Relaxed structures from a DFT study of the reaction Si (adatom) + Al (top layer) → Si (top layer) + Al (adatom) (incorporation of an adatom) on clean AlN(10-10)

They can include metastable forms and reference structures, such as a clean host or a free molecule. Learned potentials proposed many of the starting structures, and made any amorphous part.

A slab (Al48H16N48Si), relaxed in r2SCAN+rVV10 with the first 48 atoms held:
113
Lattice="12.4152 0 0 0 9.9456 0 0 0 22.5" pbc="T T F"
H 0 4.48 6
H 3.104 4.48 6
H 6.208 4.48 6
H 9.311 4.48 6
H 0 9.453 6
H 3.104 9.453 6
H 6.208 9.453 6
H 9.311 9.453 6
H 0 2.213 6.542
H 3.104 2.213 6.542
H 6.208 2.213 6.542
H 9.311 2.213 6.542
H 0 7.186 6.542
H 3.104 7.186 6.542
H 6.208 7.186 6.542
H 9.311 7.186 6.542
Al 0 0 7.501
Al 3.104 0 7.501
Al 6.208 0 7.501
Al 9.311 0 7.501
N 0 1.898 7.501
N 3.104 1.898 7.501
N 6.208 1.898 7.501
N 9.311 1.898 7.501
Al 0 4.973 7.501
Al 3.104 4.973 7.501
Al 6.208 4.973 7.501
Al 9.311 4.973 7.501
N 0 6.871 7.501
N 3.104 6.871 7.501
N 6.208 6.871 7.501
N 9.311 6.871 7.501
Al 1.552 2.486 8.397
Al 4.656 2.486 8.397
Al 7.76 2.486 8.397
Al 10.863 2.486 8.397
N 1.552 4.385 8.397
N 4.656 4.385 8.397
N 7.76 4.385 8.397
N 10.863 4.385 8.397
Al 1.552 7.459 8.397
Al 4.656 7.459 8.397
Al 7.76 7.459 8.397
Al 10.863 7.459 8.397
N 1.552 9.357 8.397
N 4.656 9.357 8.397
N 7.76 9.357 8.397
N 10.863 9.357 8.397
N 1.563 1.886 10.201
N 4.642 1.873 10.157
N 7.773 1.873 10.157
N 10.852 1.886 10.201
Al 1.558 4.929 10.216
Al 4.636 4.944 10.167
Al 7.779 4.944 10.167
Al 10.857 4.929 10.216
N 1.556 6.845 10.189
N 4.648 6.847 10.173
N 7.768 6.846 10.173
N 10.859 6.845 10.189
Al 1.554 9.916 10.203
Al 4.65 9.917 10.189
Al 7.766 9.916 10.189
Al 10.861 9.916 10.203
Al 6.207 2.459 11.002
N 6.208 4.354 10.99
Al 6.208 7.475 11.008
N 6.208 9.332 11.046
Al 0 2.48 11.068
Al 3.134 2.474 11.095
Al 9.281 2.474 11.094
N 0 4.366 11.11
N 3.128 4.365 11.124
N 9.287 4.365 11.125
Al 0 7.452 11.059
Al 3.108 7.458 11.063
Al 9.308 7.458 11.063
N 0 9.34 11.091
N 3.106 9.346 11.098
N 9.31 9.345 11.098
N 6.208 1.809 12.724
Al 6.208 4.971 12.717
N 6.208 6.838 12.819
N 0 1.86 12.912
N 0 6.819 12.902
N 3.126 6.808 12.911
N 9.289 6.808 12.911
Al 6.208 9.893 12.902
N 3.165 1.881 12.955
N 9.251 1.881 12.954
Al -0.001 4.916 12.989
Al 3.142 4.907 12.993
Al 9.273 4.907 12.993
Al 0 9.896 12.967
Al 3.117 9.914 12.977
Al 9.298 9.914 12.976
Al 1.562 7.559 13.54
Al 4.677 7.569 13.544
Al 7.738 7.57 13.544
Al 10.853 7.559 13.54
Al 1.575 2.582 13.559
Al 10.841 2.581 13.558
Al 4.802 2.48 13.711
Al 7.614 2.481 13.708
N 1.577 4.338 13.75
N 4.792 4.332 13.721
N 7.622 4.331 13.723
N 10.838 4.338 13.749
N 1.559 9.311 13.721
N 4.674 9.317 13.712
N 7.742 9.318 13.712
N 10.856 9.311 13.721
Si 6.202 4.248 15.188

A slab (Al48H16N48Si), relaxed in r2SCAN+rVV10 with the first 48 atoms held:
113
Lattice="12.4152 0 0 0 9.9456 0 0 0 22.5" pbc="T T F"
H 0 4.48 6
H 3.104 4.48 6
H 6.208 4.48 6
H 9.311 4.48 6
H 0 9.453 6
H 3.104 9.453 6
H 6.208 9.453 6
H 9.311 9.453 6
H 0 2.213 6.542
H 3.104 2.213 6.542
H 6.208 2.213 6.542
H 9.311 2.213 6.542
H 0 7.186 6.542
H 3.104 7.186 6.542
H 6.208 7.186 6.542
H 9.311 7.186 6.542
Al 0 0 7.501
Al 3.104 0 7.501
Al 6.208 0 7.501
Al 9.311 0 7.501
N 0 1.898 7.501
N 3.104 1.898 7.501
N 6.208 1.898 7.501
N 9.311 1.898 7.501
Al 0 4.973 7.501
Al 3.104 4.973 7.501
Al 6.208 4.973 7.501
Al 9.311 4.973 7.501
N 0 6.871 7.501
N 3.104 6.871 7.501
N 6.208 6.871 7.501
N 9.311 6.871 7.501
Al 1.552 2.486 8.397
Al 4.656 2.486 8.397
Al 7.76 2.486 8.397
Al 10.863 2.486 8.397
N 1.552 4.385 8.397
N 4.656 4.385 8.397
N 7.76 4.385 8.397
N 10.863 4.385 8.397
Al 1.552 7.459 8.397
Al 4.656 7.459 8.397
Al 7.76 7.459 8.397
Al 10.863 7.459 8.397
N 1.552 9.357 8.397
N 4.656 9.357 8.397
N 7.76 9.357 8.397
N 10.863 9.357 8.397
N 1.552 1.878 10.184
N 4.661 1.879 10.182
N 7.76 1.874 10.171
N 10.858 1.879 10.182
Al 1.552 4.935 10.204
Al 4.649 4.937 10.187
Al 7.76 4.943 10.178
Al 10.869 4.937 10.188
N 1.552 6.847 10.182
N 4.659 6.847 10.181
N 7.76 6.849 10.177
N 10.86 6.847 10.182
Al 1.552 9.911 10.199
Al 4.656 9.915 10.196
Al 7.76 9.915 10.194
Al 10.863 9.915 10.196
Al 6.213 7.467 11.048
Al 9.305 7.467 11.049
Al 3.11 2.479 11.054
Al 6.225 2.466 11.068
Al 9.294 2.467 11.07
Al 12.409 2.479 11.054
N 3.108 4.366 11.098
N 6.211 4.36 11.062
N 9.308 4.36 11.063
N 12.411 4.366 11.098
Al 3.106 7.454 11.052
Al 12.413 7.454 11.052
N -0.001 9.339 11.088
N 3.104 9.339 11.088
N 6.207 9.343 11.082
N 9.312 9.344 11.083
N 3.111 1.856 12.894
N 6.222 1.851 12.88
N 9.297 1.852 12.883
N 12.408 1.855 12.894
Al 6.168 4.942 12.855
Al 9.351 4.941 12.858
N 3.108 6.818 12.892
N 6.213 6.825 12.878
N 9.306 6.825 12.879
N 12.411 6.818 12.892
Al 3.107 4.917 12.974
Al 12.412 4.917 12.974
Al 3.106 9.897 12.961
Al 6.208 9.899 12.955
Al 9.311 9.899 12.956
Al 12.413 9.896 12.961
Al 1.552 2.584 13.535
Al 4.68 2.571 13.543
Al 10.84 2.571 13.543
Al 1.552 7.562 13.531
Al 4.661 7.564 13.536
Al 10.858 7.563 13.536
N 7.759 4.334 13.606
Al 7.759 7.553 13.596
N 1.552 4.335 13.739
N 4.686 4.334 13.727
N 10.834 4.334 13.727
N 1.552 9.312 13.723
N 4.657 9.311 13.723
N 7.759 9.313 13.715
N 10.862 9.311 13.724
Al 7.758 2.434 13.795
Si 7.739 4.326 15.387

A slab (Al48H16N48Si), relaxed in r2SCAN+rVV10 with the first 48 atoms held:
113
Lattice="12.4152 0 0 0 9.9456 0 0 0 22.5" pbc="T T F"
H 0 4.48 6
H 3.104 4.48 6
H 6.208 4.48 6
H 9.311 4.48 6
H 0 9.453 6
H 3.104 9.453 6
H 6.208 9.453 6
H 9.311 9.453 6
H 0 2.213 6.542
H 3.104 2.213 6.542
H 6.208 2.213 6.542
H 9.311 2.213 6.542
H 0 7.186 6.542
H 3.104 7.186 6.542
H 6.208 7.186 6.542
H 9.311 7.186 6.542
Al 0 0 7.501
Al 3.104 0 7.501
Al 6.208 0 7.501
Al 9.311 0 7.501
N 0 1.898 7.501
N 3.104 1.898 7.501
N 6.208 1.898 7.501
N 9.311 1.898 7.501
Al 0 4.973 7.501
Al 3.104 4.973 7.501
Al 6.208 4.973 7.501
Al 9.311 4.973 7.501
N 0 6.871 7.501
N 3.104 6.871 7.501
N 6.208 6.871 7.501
N 9.311 6.871 7.501
Al 1.552 2.486 8.397
Al 4.656 2.486 8.397
Al 7.76 2.486 8.397
Al 10.863 2.486 8.397
N 1.552 4.385 8.397
N 4.656 4.385 8.397
N 7.76 4.385 8.397
N 10.863 4.385 8.397
Al 1.552 7.459 8.397
Al 4.656 7.459 8.397
Al 7.76 7.459 8.397
Al 10.863 7.459 8.397
N 1.552 9.357 8.397
N 4.656 9.357 8.397
N 7.76 9.357 8.397
N 10.863 9.357 8.397
N 1.555 1.875 10.182
N 4.656 1.876 10.177
N 7.757 1.875 10.182
N 10.863 1.874 10.183
Al 1.552 4.942 10.196
Al 4.656 4.942 10.194
Al 7.76 4.942 10.196
Al 10.863 4.938 10.198
N 4.656 6.847 10.171
N 1.557 6.852 10.182
N 7.754 6.852 10.182
N 10.863 6.851 10.184
Al 1.546 9.91 10.188
Al 4.656 9.916 10.178
Al 7.766 9.91 10.187
Al 10.863 9.908 10.203
Al 3.11 2.494 11.048
Al 6.202 2.494 11.048
Al 0.002 2.481 11.052
Al 9.309 2.481 11.052
N 0.001 4.366 11.088
N 3.103 4.371 11.083
N 6.208 4.371 11.083
N 9.311 4.366 11.088
Al 3.121 7.439 11.069
Al 6.19 7.439 11.069
Al 0.006 7.452 11.054
Al 9.305 7.452 11.054
N 0.004 9.339 11.098
N 3.107 9.333 11.063
N 6.204 9.333 11.063
N 9.307 9.339 11.098
N 0.004 1.845 12.892
N 9.307 1.845 12.892
N 3.109 1.852 12.879
N 6.202 1.852 12.878
N 0.007 6.828 12.894
N 3.118 6.824 12.881
N 6.194 6.824 12.88
N 9.304 6.828 12.894
Al 3.064 9.914 12.858
Al 6.248 9.914 12.857
Al 0.002 4.924 12.961
Al 3.104 4.927 12.956
Al 6.207 4.927 12.956
Al 9.309 4.924 12.961
Al 0.003 9.89 12.974
Al 9.308 9.89 12.974
Al 1.557 2.591 13.537
Al 7.754 2.591 13.537
Al 10.863 2.589 13.531
Al 1.575 7.544 13.543
Al 7.736 7.544 13.543
Al 10.863 7.557 13.535
Al 4.656 2.581 13.596
N 4.656 9.306 13.607
N 1.553 4.339 13.724
N 4.656 4.34 13.715
N 7.758 4.339 13.724
N 10.863 4.339 13.723
N 1.582 9.307 13.727
N 7.729 9.307 13.727
N 10.863 9.307 13.74
Al 4.656 7.405 13.794
Si 4.66 9.296 15.388

A slab (Al48H16N48Si), relaxed in r2SCAN+rVV10 with the first 48 atoms held:
113
Lattice="12.4152 0 0 0 9.9456 0 0 0 22.5" pbc="T T F"
H 0 4.48 6
H 3.104 4.48 6
H 6.208 4.48 6
H 9.311 4.48 6
H 0 9.453 6
H 3.104 9.453 6
H 6.208 9.453 6
H 9.311 9.453 6
H 0 2.213 6.542
H 3.104 2.213 6.542
H 6.208 2.213 6.542
H 9.311 2.213 6.542
H 0 7.186 6.542
H 3.104 7.186 6.542
H 6.208 7.186 6.542
H 9.311 7.186 6.542
Al 0 0 7.501
Al 3.104 0 7.501
Al 6.208 0 7.501
Al 9.311 0 7.501
N 0 1.898 7.501
N 3.104 1.898 7.501
N 6.208 1.898 7.501
N 9.311 1.898 7.501
Al 0 4.973 7.501
Al 3.104 4.973 7.501
Al 6.208 4.973 7.501
Al 9.311 4.973 7.501
N 0 6.871 7.501
N 3.104 6.871 7.501
N 6.208 6.871 7.501
N 9.311 6.871 7.501
Al 1.552 2.486 8.397
Al 4.656 2.486 8.397
Al 7.76 2.486 8.397
Al 10.863 2.486 8.397
N 1.552 4.385 8.397
N 4.656 4.385 8.397
N 7.76 4.385 8.397
N 10.863 4.385 8.397
Al 1.552 7.459 8.397
Al 4.656 7.459 8.397
Al 7.76 7.459 8.397
Al 10.863 7.459 8.397
N 1.552 9.357 8.397
N 4.656 9.357 8.397
N 7.76 9.357 8.397
N 10.863 9.357 8.397
N 1.552 1.873 10.188
N 4.662 1.879 10.176
N 7.757 1.87 10.177
N 10.856 1.88 10.184
Al 1.542 4.946 10.194
Al 7.77 4.946 10.195
Al 10.856 4.939 10.205
Al 4.664 4.952 10.19
N 7.757 6.846 10.175
N 10.858 6.847 10.187
N 1.556 6.855 10.192
N 4.661 6.853 10.187
Al 1.547 9.902 10.2
Al 4.651 9.908 10.179
Al 7.765 9.906 10.181
Al 10.867 9.912 10.184
Al 3.107 2.494 11.003
Al 6.233 2.507 11.033
N 6.198 9.325 11.041
N 9.318 9.317 11.038
Al 9.29 2.499 11.084
Al 12.404 2.484 11.057
N 0.004 4.368 11.093
N 3.105 4.369 11.08
N 6.209 4.377 11.081
N 9.307 4.377 11.093
Al 6.23 7.43 11.087
Al 9.292 7.427 11.092
Al 12.402 7.45 11.063
Al 3.115 7.454 11.061
N -0.001 9.336 11.089
N 3.107 9.346 11.095
Al 6.16 9.897 12.83
Al 9.348 9.915 12.831
N 0.016 1.841 12.892
N 9.297 1.846 12.865
N 3.181 1.867 12.91
N 6.114 1.864 12.87
Al 3.081 4.921 12.931
N 3.126 6.812 12.919
N 6.228 6.796 12.919
N 9.273 6.813 12.92
N 12.41 6.825 12.911
Al 6.283 4.896 12.956
Al 9.28 4.893 12.999
Al 12.403 4.916 12.972
Al 3.125 9.868 12.962
Al 12.408 9.885 12.959
Si 4.673 2.593 13.375
Al 1.555 2.579 13.549
Al 10.841 2.562 13.539
Al 1.553 7.562 13.544
N 7.749 9.34 13.526
N 4.657 4.205 13.632
Al 4.699 7.549 13.566
Al 10.824 7.54 13.564
N 7.755 4.234 13.737
N 1.563 4.326 13.723
N 10.864 4.314 13.726
N 1.564 9.32 13.718
N 4.683 9.303 13.709
N 10.84 9.306 13.701
Al 7.775 2.432 13.919
Al 7.758 7.508 13.852
Al 7.738 9.771 15.376

A slab (Al48H16N48Si), relaxed in r2SCAN+rVV10 with the first 48 atoms held:
113
Lattice="12.4152 0 0 0 9.9456 0 0 0 22.5" pbc="T T F"
H 0 4.48 6
H 3.104 4.48 6
H 6.208 4.48 6
H 9.311 4.48 6
H 0 9.453 6
H 3.104 9.453 6
H 6.208 9.453 6
H 9.311 9.453 6
H 0 2.213 6.542
H 3.104 2.213 6.542
H 6.208 2.213 6.542
H 9.311 2.213 6.542
H 0 7.186 6.542
H 3.104 7.186 6.542
H 6.208 7.186 6.542
H 9.311 7.186 6.542
Al 0 0 7.501
Al 3.104 0 7.501
Al 6.208 0 7.501
Al 9.311 0 7.501
N 0 1.898 7.501
N 3.104 1.898 7.501
N 6.208 1.898 7.501
N 9.311 1.898 7.501
Al 0 4.973 7.501
Al 3.104 4.973 7.501
Al 6.208 4.973 7.501
Al 9.311 4.973 7.501
N 0 6.871 7.501
N 3.104 6.871 7.501
N 6.208 6.871 7.501
N 9.311 6.871 7.501
Al 1.552 2.486 8.397
Al 4.656 2.486 8.397
Al 7.76 2.486 8.397
Al 10.863 2.486 8.397
N 1.552 4.385 8.397
N 4.656 4.385 8.397
N 7.76 4.385 8.397
N 10.863 4.385 8.397
Al 1.552 7.459 8.397
Al 4.656 7.459 8.397
Al 7.76 7.459 8.397
Al 10.863 7.459 8.397
N 1.552 9.357 8.397
N 4.656 9.357 8.397
N 7.76 9.357 8.397
N 10.863 9.357 8.397
N 1.553 1.872 10.188
N 4.662 1.877 10.176
N 7.757 1.87 10.177
N 10.856 1.879 10.183
Al 1.542 4.946 10.193
Al 7.77 4.945 10.194
Al 10.857 4.939 10.203
Al 4.664 4.952 10.188
N 7.757 6.846 10.173
N 10.859 6.847 10.185
N 1.556 6.855 10.191
N 4.66 6.854 10.186
Al 1.547 9.902 10.201
Al 4.655 9.907 10.183
Al 7.765 9.907 10.182
Al 10.864 9.912 10.188
Al 3.107 2.494 11.002
Al 6.232 2.504 11.033
Al 9.291 2.497 11.083
Al 12.404 2.483 11.056
N 0.004 4.368 11.092
N 3.105 4.369 11.079
N 6.207 4.374 11.077
N 9.308 4.376 11.088
Al 6.229 7.432 11.083
Al 9.293 7.429 11.087
Al 12.403 7.45 11.063
Al 3.115 7.454 11.06
N 3.108 9.346 11.096
N 6.204 9.328 11.055
N 9.312 9.319 11.05
N 12.414 9.336 11.09
N 0.015 1.841 12.892
N 9.294 1.844 12.865
N 3.181 1.867 12.913
N 6.115 1.863 12.873
Al 3.079 4.92 12.929
Al 6.279 4.899 12.947
N 3.124 6.811 12.917
N 6.223 6.798 12.907
N 9.278 6.816 12.908
N 12.411 6.824 12.909
Al 6.167 9.892 12.854
Al 9.339 9.91 12.851
Al 9.284 4.898 12.989
Al 12.404 4.915 12.97
Al 3.125 9.868 12.963
Al 12.408 9.885 12.96
Si 4.673 2.593 13.374
Al 1.555 2.579 13.55
Al 10.84 2.562 13.536
Al 1.553 7.562 13.543
N 4.657 4.206 13.628
Al 4.696 7.547 13.561
Al 10.826 7.54 13.561
N 7.748 9.333 13.595
N 1.562 4.325 13.723
N 7.755 4.254 13.725
N 10.863 4.314 13.722
N 1.563 9.32 13.718
N 4.679 9.3 13.715
N 10.841 9.305 13.705
Al 7.758 7.479 13.849
Al 7.777 2.457 13.915
Al 7.748 9.873 15.419

A slab (Al48H16N48Si), relaxed in r2SCAN+rVV10 with the first 48 atoms held:
113
Lattice="12.4152 0 0 0 9.9456 0 0 0 22.5" pbc="T T F"
H 0 4.48 6
H 3.104 4.48 6
H 6.208 4.48 6
H 9.311 4.48 6
H 0 9.453 6
H 3.104 9.453 6
H 6.208 9.453 6
H 9.311 9.453 6
H 0 2.213 6.542
H 3.104 2.213 6.542
H 6.208 2.213 6.542
H 9.311 2.213 6.542
H 0 7.186 6.542
H 3.104 7.186 6.542
H 6.208 7.186 6.542
H 9.311 7.186 6.542
Al 0 0 7.501
Al 3.104 0 7.501
Al 6.208 0 7.501
Al 9.311 0 7.501
N 0 1.898 7.501
N 3.104 1.898 7.501
N 6.208 1.898 7.501
N 9.311 1.898 7.501
Al 0 4.973 7.501
Al 3.104 4.973 7.501
Al 6.208 4.973 7.501
Al 9.311 4.973 7.501
N 0 6.871 7.501
N 3.104 6.871 7.501
N 6.208 6.871 7.501
N 9.311 6.871 7.501
Al 1.552 2.486 8.397
Al 4.656 2.486 8.397
Al 7.76 2.486 8.397
Al 10.863 2.486 8.397
N 1.552 4.385 8.397
N 4.656 4.385 8.397
N 7.76 4.385 8.397
N 10.863 4.385 8.397
Al 1.552 7.459 8.397
Al 4.656 7.459 8.397
Al 7.76 7.459 8.397
Al 10.863 7.459 8.397
N 1.552 9.357 8.397
N 4.656 9.357 8.397
N 7.76 9.357 8.397
N 10.863 9.357 8.397
N 1.56 1.885 10.196
N 4.658 1.877 10.17
N 7.745 1.877 10.167
N 10.869 1.88 10.181
Al 1.549 4.928 10.21
Al 4.658 4.931 10.208
Al 7.746 4.944 10.167
Al 10.878 4.941 10.176
N 1.547 6.843 10.186
N 4.657 6.843 10.184
N 7.76 6.849 10.176
N 10.865 6.847 10.18
Al 1.561 9.918 10.202
Al 4.654 9.915 10.2
Al 7.745 9.919 10.19
Al 10.871 9.917 10.19
Al 9.292 2.458 11.028
N 9.311 4.354 11.027
Al 9.31 7.48 11.019
Al 0.007 2.478 11.069
Al 3.14 2.475 11.097
Al 6.189 2.48 11.073
N 3.099 4.36 11.083
N 6.239 4.368 11.095
N 12.388 4.367 11.13
Al 0.002 7.452 11.057
Al 3.105 7.454 11.06
Al 6.204 7.454 11.054
N 0 9.339 11.091
N 3.104 9.341 11.095
N 6.207 9.337 11.089
N 9.311 9.347 11.065
N 9.278 1.851 12.835
Al 9.301 4.955 12.765
N 0.002 1.871 12.921
N 3.185 1.884 12.928
N 6.159 1.897 12.872
Al 3.108 4.873 12.949
N 3.099 6.78 12.888
N 6.235 6.775 12.895
N 9.308 6.835 12.858
N 12.393 6.807 12.915
Al 9.3 9.907 12.92
Al 6.233 4.875 12.954
Al 12.394 4.904 13.004
Al 0.014 9.904 12.957
Al 3.131 9.917 12.989
Al 6.175 9.93 12.965
Al 1.561 7.548 13.537
Al 4.661 7.51 13.523
Al 7.75 7.597 13.514
Al 10.854 7.6 13.52
Al 10.822 2.488 13.583
Al 1.603 2.564 13.579
N 4.68 4.248 13.632
Al 7.722 2.448 13.681
N 1.535 4.323 13.744
N 4.663 9.245 13.693
N 1.557 9.302 13.71
N 7.754 9.343 13.698
N 10.853 9.347 13.705
N 7.877 4.321 13.798
N 10.728 4.32 13.808
Si 4.708 2.539 13.969
Al 9.254 4.12 15.227

A slab (Al48H16N48Si), relaxed in r2SCAN+rVV10 with the first 48 atoms held:
113
Lattice="12.4152 0 0 0 9.9456 0 0 0 22.5" pbc="T T F"
H 0 4.48 6
H 3.104 4.48 6
H 6.208 4.48 6
H 9.311 4.48 6
H 0 9.453 6
H 3.104 9.453 6
H 6.208 9.453 6
H 9.311 9.453 6
H 0 2.213 6.542
H 3.104 2.213 6.542
H 6.208 2.213 6.542
H 9.311 2.213 6.542
H 0 7.186 6.542
H 3.104 7.186 6.542
H 6.208 7.186 6.542
H 9.311 7.186 6.542
Al 0 0 7.501
Al 3.104 0 7.501
Al 6.208 0 7.501
Al 9.311 0 7.501
N 0 1.898 7.501
N 3.104 1.898 7.501
N 6.208 1.898 7.501
N 9.311 1.898 7.501
Al 0 4.973 7.501
Al 3.104 4.973 7.501
Al 6.208 4.973 7.501
Al 9.311 4.973 7.501
N 0 6.871 7.501
N 3.104 6.871 7.501
N 6.208 6.871 7.501
N 9.311 6.871 7.501
Al 1.552 2.486 8.397
Al 4.656 2.486 8.397
Al 7.76 2.486 8.397
Al 10.863 2.486 8.397
N 1.552 4.385 8.397
N 4.656 4.385 8.397
N 7.76 4.385 8.397
N 10.863 4.385 8.397
Al 1.552 7.459 8.397
Al 4.656 7.459 8.397
Al 7.76 7.459 8.397
Al 10.863 7.459 8.397
N 1.552 9.357 8.397
N 4.656 9.357 8.397
N 7.76 9.357 8.397
N 10.863 9.357 8.397
N 1.552 1.886 10.205
N 4.665 1.881 10.186
N 7.739 1.875 10.167
N 10.874 1.875 10.165
Al 1.543 4.93 10.208
Al 4.662 4.934 10.206
Al 7.747 4.943 10.167
Al 10.879 4.941 10.173
N 1.548 6.845 10.188
N 4.66 6.847 10.188
N 7.753 6.848 10.175
N 10.869 6.846 10.175
Al 1.553 9.916 10.203
Al 4.657 9.915 10.2
Al 7.751 9.917 10.191
Al 10.869 9.916 10.189
Al 9.304 2.459 11.015
N 9.311 4.354 11.008
Al 9.311 7.473 11.017
Al 3.127 2.486 11.068
Al 6.209 2.479 11.089
Al 12.398 2.475 11.089
N 3.102 4.367 11.086
N 6.232 4.364 11.101
N 12.393 4.365 11.122
Al 3.105 7.452 11.059
Al 6.21 7.457 11.063
Al 12.412 7.454 11.063
N -0.001 9.341 11.092
N 3.105 9.342 11.095
N 6.207 9.346 11.099
N 9.311 9.335 11.051
N 9.291 1.823 12.76
Al 9.309 4.953 12.752
N 9.308 6.831 12.833
N 3.184 1.884 12.919
N 12.383 1.872 12.943
Al 3.094 4.888 12.947
N 3.105 6.791 12.901
N 6.225 6.78 12.91
N 12.399 6.805 12.915
Al 9.306 9.895 12.906
N 6.177 1.904 12.953
Al 6.255 4.878 12.956
Al 12.381 4.896 12.997
Al 3.125 9.9 12.973
Al 6.197 9.914 12.979
Al 12.409 9.907 12.965
Al 4.664 7.536 13.529
Al 1.551 7.557 13.538
Al 7.769 7.568 13.544
Al 10.845 7.57 13.544
Al 1.565 2.562 13.567
N 4.677 4.232 13.632
Al 7.842 2.467 13.725
Al 10.754 2.471 13.692
N 1.538 4.319 13.737
N 1.556 9.314 13.707
N 4.662 9.274 13.711
N 7.763 9.321 13.697
N 10.849 9.32 13.703
Si 4.675 2.54 13.759
N 7.872 4.329 13.751
N 10.741 4.33 13.758
Al 9.298 4.181 15.244

A slab (Al48H16N48Si), relaxed in r2SCAN+rVV10 with the first 48 atoms held:
113
Lattice="12.4152 0 0 0 9.9456 0 0 0 22.5" pbc="T T F"
H 0 4.48 6
H 3.104 4.48 6
H 6.208 4.48 6
H 9.311 4.48 6
H 0 9.453 6
H 3.104 9.453 6
H 6.208 9.453 6
H 9.311 9.453 6
H 0 2.213 6.542
H 3.104 2.213 6.542
H 6.208 2.213 6.542
H 9.311 2.213 6.542
H 0 7.186 6.542
H 3.104 7.186 6.542
H 6.208 7.186 6.542
H 9.311 7.186 6.542
Al 0 0 7.501
Al 3.104 0 7.501
Al 6.208 0 7.501
Al 9.311 0 7.501
N 0 1.898 7.501
N 3.104 1.898 7.501
N 6.208 1.898 7.501
N 9.311 1.898 7.501
Al 0 4.973 7.501
Al 3.104 4.973 7.501
Al 6.208 4.973 7.501
Al 9.311 4.973 7.501
N 0 6.871 7.501
N 3.104 6.871 7.501
N 6.208 6.871 7.501
N 9.311 6.871 7.501
Al 1.552 2.486 8.397
Al 4.656 2.486 8.397
Al 7.76 2.486 8.397
Al 10.863 2.486 8.397
N 1.552 4.385 8.397
N 4.656 4.385 8.397
N 7.76 4.385 8.397
N 10.863 4.385 8.397
Al 1.552 7.459 8.397
Al 4.656 7.459 8.397
Al 7.76 7.459 8.397
Al 10.863 7.459 8.397
N 1.552 9.357 8.397
N 4.656 9.357 8.397
N 7.76 9.357 8.397
N 10.863 9.357 8.397
N 1.565 1.879 10.186
N 4.656 1.874 10.167
N 7.746 1.879 10.186
N 10.863 1.876 10.184
Al 1.551 4.939 10.197
Al 4.656 4.944 10.19
Al 7.76 4.939 10.197
Al 10.863 4.936 10.201
N 1.557 6.849 10.186
N 4.656 6.847 10.176
N 7.754 6.849 10.186
N 10.863 6.849 10.185
Al 1.547 9.913 10.186
Al 4.656 9.915 10.176
Al 7.764 9.913 10.186
Al 10.863 9.91 10.199
Al 0.008 2.481 11.053
Al 3.131 2.505 11.056
Al 6.18 2.505 11.056
Al 9.304 2.481 11.053
N 0.002 4.366 11.089
N 3.107 4.382 11.081
N 6.205 4.382 11.081
N 9.31 4.365 11.089
Al 3.117 7.432 11.068
Al 6.194 7.432 11.068
Al 0.004 7.452 11.055
Al 9.307 7.452 11.055
N 0.002 9.338 11.089
N 3.106 9.323 11.056
N 6.205 9.323 11.056
N 9.309 9.338 11.089
Al 3.073 9.923 12.845
Al 6.239 9.923 12.845
N 0.014 1.844 12.892
N 9.298 1.844 12.892
N 3.166 1.872 12.87
N 6.146 1.872 12.871
N 0.012 6.822 12.897
N 3.139 6.806 12.923
N 6.172 6.806 12.923
N 9.299 6.822 12.897
Al 0.009 4.914 12.964
Al 3.125 4.879 12.961
Al 6.187 4.879 12.961
Al 9.303 4.914 12.964
Al 0.002 9.89 12.96
Al 9.31 9.89 12.96
Al 1.583 2.573 13.538
Al 7.729 2.573 13.538
Al 10.863 2.583 13.53
Al 1.574 7.549 13.547
Al 7.738 7.549 13.547
Al 10.863 7.551 13.535
N 4.656 9.353 13.628
N 4.656 4.154 13.663
N 1.562 4.323 13.721
N 7.749 4.323 13.721
N 10.863 4.334 13.719
Al 4.656 7.538 13.697
N 1.582 9.313 13.699
N 7.729 9.313 13.7
N 10.863 9.303 13.725
Si 4.656 2.445 13.844
Al 4.655 0.053 15.426
